Relaxed structures: Mn3Mo

Biaxial strain was applied to Mn3Mo in the (001) plane. Positive strain is tensile. Indices refer to the conventional cell of the ordered crystal (Immm). On the cubic axes of the simpler crystal in which Mn and Mo aren't told apart, (001) is of the type {110}. The atoms and the rest of the lattice relaxed, so that the only stress is the imposed one.

Mn3Mo (Immm), spin-polarized, relaxed in PBEsol (our DFT code):
{"group": "Immm", "cell": {"a": 3.055, "b": 3.977, "c": 7.855}, "sites": [["Mn", "2a", 0, 0, 0], ["Mn", "4j", 0, 0.5, 0.2516], ["Mo", "2c", 0, 0, 0.5]]}

Mn3Mo (Immm), -0.8% biaxial strain in the (001) plane, spin-polarized, relaxed in PBEsol (our DFT code):
{"group": "Immm", "cell": {"a": 3.03, "b": 3.946, "c": 7.919}, "sites": [["Mn", "2a", 0, 0, 0], ["Mn", "4j", 0, 0.5, 0.2514], ["Mo", "2c", 0, 0, 0.5]]}

Mn3Mo (Immm), -1.6% biaxial strain in the (001) plane, spin-polarized, relaxed in PBEsol (our DFT code):
{"group": "Immm", "cell": {"a": 3.006, "b": 3.914, "c": 7.986}, "sites": [["Mn", "2a", 0, 0, 0], ["Mn", "4j", 0, 0.5, 0.2511], ["Mo", "2c", 0, 0, 0.5]]}

Mn3Mo (Immm), -2.4% biaxial strain in the (001) plane, spin-polarized, relaxed in PBEsol (our DFT code):
{"group": "Immm", "cell": {"a": 2.982, "b": 3.882, "c": 8.052}, "sites": [["Mn", "2a", 0, 0, 0], ["Mn", "4j", 0, 0.5, 0.2508], ["Mo", "2c", 0, 0, 0.5]]}

Mn3Mo (Immm), -2.4% biaxial strain in the (001) plane, spin-polarized, relaxed in r2SCAN (VASP) (doubtful):
{"group": "Immm", "cell": {"a": 3.147, "b": 4.086, "c": 8.66}, "sites": [["Mn", "2a", 0, 0, 0], ["Mn", "4j", 0, 0.5, 0.2377], ["Mo", "2c", 0, 0, 0.5]]}

Mn3Mo (Immm), -2.4% biaxial strain in the (001) plane, other dimensions held, spin-polarized, relaxed in PBEsol (our DFT code):
{"group": "Immm", "cell": {"a": 2.982, "b": 3.882, "c": 7.855}, "sites": [["Mn", "2a", 0, 0, 0], ["Mn", "4j", 0, 0.5, 0.2511], ["Mo", "2c", 0, 0, 0.5]]}
